Relaxed structures from a DFT study of a free-standing (100) film of 5 cation layers cut from tetragonal (P42/nmc) HfO2; indexed on a 3.6 × 3.6 × 5.2 Å cell, bare

They can include metastable forms, forms that only their symmetry keeps from distorting, and reference structures, such as a clean host or a free molecule. Many lattices were held, and may come from another functional. Learned potentials proposed many of the starting structures, and made any amorphous part.

A film (10 Hf and 20 O atoms), relaxed in r2SCAN+rVV10:
30
Lattice="5.1571 0 0 0 7.1306 0 0 0 21.4" pbc="T T F"
O 1.141 5.343 7.009
O 1.152 1.777 7.136
O 3.573 5.343 7.068
O 3.608 1.779 7.156
Hf 2.301 0.009 7.359
Hf 2.302 3.546 7.36
Hf 4.89 5.343 8.608
Hf 4.968 1.778 8.812
O 3.58 3.568 8.909
O 0.969 3.65 8.917
O 0.969 7.036 8.918
O 3.58 7.12 8.908
O 1.621 1.779 10.437
O 4.172 1.778 10.746
Hf 2.534 3.562 10.7
O 4.172 5.343 10.654
Hf 2.534 7.127 10.7
O 1.621 5.344 10.963
O 3.58 0.003 12.491
O 0.969 0.085 12.482
O 0.969 3.471 12.482
O 3.58 3.555 12.492
Hf 4.968 5.344 12.588
Hf 4.89 1.778 12.792
Hf 2.301 3.575 14.04
Hf 2.302 7.111 14.04
O 3.608 5.345 14.244
O 3.573 1.778 14.332
O 1.152 5.342 14.264
O 1.141 1.778 14.391

A film (10 Hf and 20 O atoms), relaxed in r2SCAN+rVV10:
30
Lattice="5.1571 0 0 0 7.1306 0 0 0 21.4" pbc="T T F"
O 1.341 1.78 7.014
O 3.775 1.781 7.068
O 1.351 5.345 7.129
O 3.806 5.348 7.158
Hf 2.497 3.577 7.359
Hf 2.498 7.114 7.359
Hf 5.086 1.781 8.612
Hf 0.005 5.346 8.809
O 3.772 0.008 8.91
O 1.16 0.081 8.915
O 1.16 3.479 8.915
O 3.772 3.555 8.909
O 1.812 5.346 10.451
O 4.365 1.782 10.658
Hf 2.727 3.563 10.7
O 4.365 5.348 10.742
Hf 2.727 7.128 10.7
O 1.812 1.78 10.949
O 1.16 3.646 12.485
O 3.772 3.573 12.49
O 1.16 7.045 12.485
O 3.772 7.121 12.491
Hf 0.005 1.781 12.591
Hf 5.086 5.346 12.788
Hf 2.496 0.012 14.041
Hf 2.498 3.549 14.041
O 3.806 1.783 14.242
O 1.351 1.78 14.271
O 3.774 5.346 14.332
O 1.341 5.346 14.386
